Relaxed structures: In0.5Al0.1875Ga0.3125As/InAs0.125P0.875 on InP(001)

Each layer is strained to the substrate's lattice, and an alloy is one quasirandom cell.

A superlattice of the two layers (Al4As28Ga6In38P20), relaxed in r2SCAN:
96
Lattice="8.3226 0 0 0 8.3226 0 0 0 35.3631" pbc="T T T"
Ga 4.194 4.227 0.737
In 8.287 4.18 0.74
In 8.296 8.305 0.722
In 4.182 8.263 0.763
As 2.187 4.179 2.133
As 6.132 4.267 2.242
As 2.066 0 2.262
As 6.252 8.225 2.351
In 2.127 2.131 3.745
In 6.204 2.118 3.748
Al 6.214 6.212 3.737
In 2.109 6.208 3.764
As 8.209 6.134 5.154
As 0.004 2.19 5.254
As 4.276 6.244 5.251
As 4.165 2.079 5.37
Ga 4.194 4.194 6.649
Ga 8.285 4.192 6.643
Ga 4.199 8.291 6.662
In 8.288 8.295 6.651
As 2.079 4.271 7.943
As 6.237 4.171 8.053
As 2.189 8.219 8.053
As 6.135 0.007 8.163
In 2.115 2.119 9.446
Al 2.117 6.209 9.437
Al 6.211 6.216 9.449
Ga 6.2 2.126 9.456
As 0.003 6.243 10.706
As 8.213 2.079 10.832
As 4.164 6.127 10.832
As 4.266 2.191 10.955
In 8.29 4.202 12.335
In 4.2 8.283 12.34
In 8.275 8.28 12.34
Ga 4.2 4.2 12.363
As 2.176 4.164 13.747
As 2.077 0.003 13.832
As 6.152 4.282 13.858
As 6.237 8.208 13.966
In 6.224 2.117 15.341
In 2.102 2.107 15.354
In 2.105 6.221 15.354
Al 6.217 6.212 15.373
As 4.261 6.222 16.84
As 8.223 6.199 16.774
As 4.169 2.093 16.927
As 8.318 2.112 16.883
In 8.306 4.194 18.444
In 4.221 8.296 18.422
In 8.262 8.284 18.351
In 4.177 4.182 18.473
P 2.069 4.192 19.902
P 6.253 4.175 19.938
As 2.059 8.288 19.876
P 6.265 8.304 19.92
In 2.032 2.112 21.36
In 6.289 2.074 21.365
In 2.075 6.206 21.446
In 6.25 6.243 21.419
P 0.001 2.083 22.881
As 4.159 2.08 22.866
P 4.168 6.236 22.888
P 8.317 6.235 22.899
In 0.003 0.001 24.349
In 4.164 4.193 24.39
In 8.32 4.156 24.358
In 4.159 8.285 24.383
P 2.071 4.163 25.835
P 6.252 4.162 25.831
P 2.072 8.316 25.831
P 6.251 8.317 25.828
In 2.078 2.075 27.293
In 6.246 2.081 27.285
In 2.073 6.243 27.301
In 6.251 6.237 27.293
P 4.166 2.084 28.744
P 4.165 6.234 28.749
P 8.319 2.076 28.76
P 8.32 6.242 28.764
In 4.197 0.001 30.196
In 0.003 4.162 30.219
In 4.158 4.156 30.221
In 8.29 8.318 30.227
As 2.097 0 31.737
P 2.078 4.157 31.689
P 6.244 4.164 31.67
P 6.229 8.314 31.713
In 6.261 2.097 33.14
In 2.062 2.14 33.227
In 2.099 6.178 33.219
In 6.224 6.218 33.166
P 8.307 6.234 34.617
P 8.29 2.088 34.657
As 4.196 2.179 34.74
P 4.178 6.142 34.696
